Relaxed structures from a DFT study of the reaction MoO2Cl* → MoOCl* + O* on Mo(110) precovered with 8.0 O per nm²

They can include metastable forms and reference structures, such as a clean host or a free molecule. Learned potentials proposed many of the starting structures, and made any amorphous part.

A slab (Mo64O9), relaxed in rev-vdW-DF2 with the first 32 atoms held:
73
Lattice="10.9074 0 0 -3.6358 10.2836 0 0 0 22.5" pbc="T T F"
Mo 0 0 6
Mo 2.727 0 6
Mo 5.454 0 6
Mo 8.181 0 6
Mo -0.909 2.571 6
Mo 1.818 2.571 6
Mo 4.545 2.571 6
Mo 7.272 2.571 6
Mo -1.818 5.142 6
Mo 0.909 5.142 6
Mo 3.636 5.142 6
Mo 6.363 5.142 6
Mo -2.727 7.713 6
Mo 0 7.713 6
Mo 2.727 7.713 6
Mo 5.454 7.713 6
Mo 0.909 1.285 8.226
Mo 3.636 1.285 8.226
Mo 6.363 1.285 8.226
Mo 9.089 1.285 8.226
Mo 0 3.856 8.226
Mo 2.727 3.856 8.226
Mo 5.454 3.856 8.226
Mo 8.181 3.856 8.226
Mo -0.909 6.427 8.226
Mo 1.818 6.427 8.226
Mo 4.545 6.427 8.226
Mo 7.272 6.427 8.226
Mo -1.818 8.998 8.226
Mo 0.909 8.998 8.226
Mo 3.636 8.998 8.226
Mo 6.363 8.998 8.226
Mo 5.429 0.01 10.432
Mo 8.154 0 10.432
Mo -2.731 7.727 10.437
Mo 2.716 7.745 10.425
Mo 7.256 10.283 10.447
Mo 1.808 2.573 10.489
Mo 4.545 2.56 10.466
Mo 7.237 2.571 10.493
Mo 9.961 2.581 10.501
Mo 6.346 5.15 10.482
Mo 0.897 5.166 10.504
Mo 3.641 5.155 10.456
Mo 9.066 5.169 10.492
Mo -0.005 7.734 10.489
Mo 5.456 7.715 10.459
Mo -0.909 10.278 10.47
Mo 3.627 9.01 12.547
Mo 4.427 6.489 12.6
Mo 6.35 9.067 12.569
Mo 3.692 1.228 12.74
Mo 6.42 1.286 12.683
Mo 9.148 1.31 12.688
Mo 0.92 1.365 12.67
Mo 2.688 3.813 12.663
Mo -0.113 3.916 12.741
Mo 8.124 3.967 12.736
Mo 1.796 6.355 12.678
Mo -1.081 6.518 12.729
Mo 7.17 6.518 12.671
Mo 0.955 8.941 12.7
Mo -1.912 9.08 12.663
Mo 5.268 3.877 12.793
O 7.785 2.291 13.835
O 5.815 5.537 13.828
O 0.437 7.329 13.836
O -0.469 9.841 13.843
O -0.395 2.225 13.902
O 2.338 2.2 13.879
O 5.093 2.237 13.897
O 1.396 4.75 13.874
O -1.436 4.89 13.924
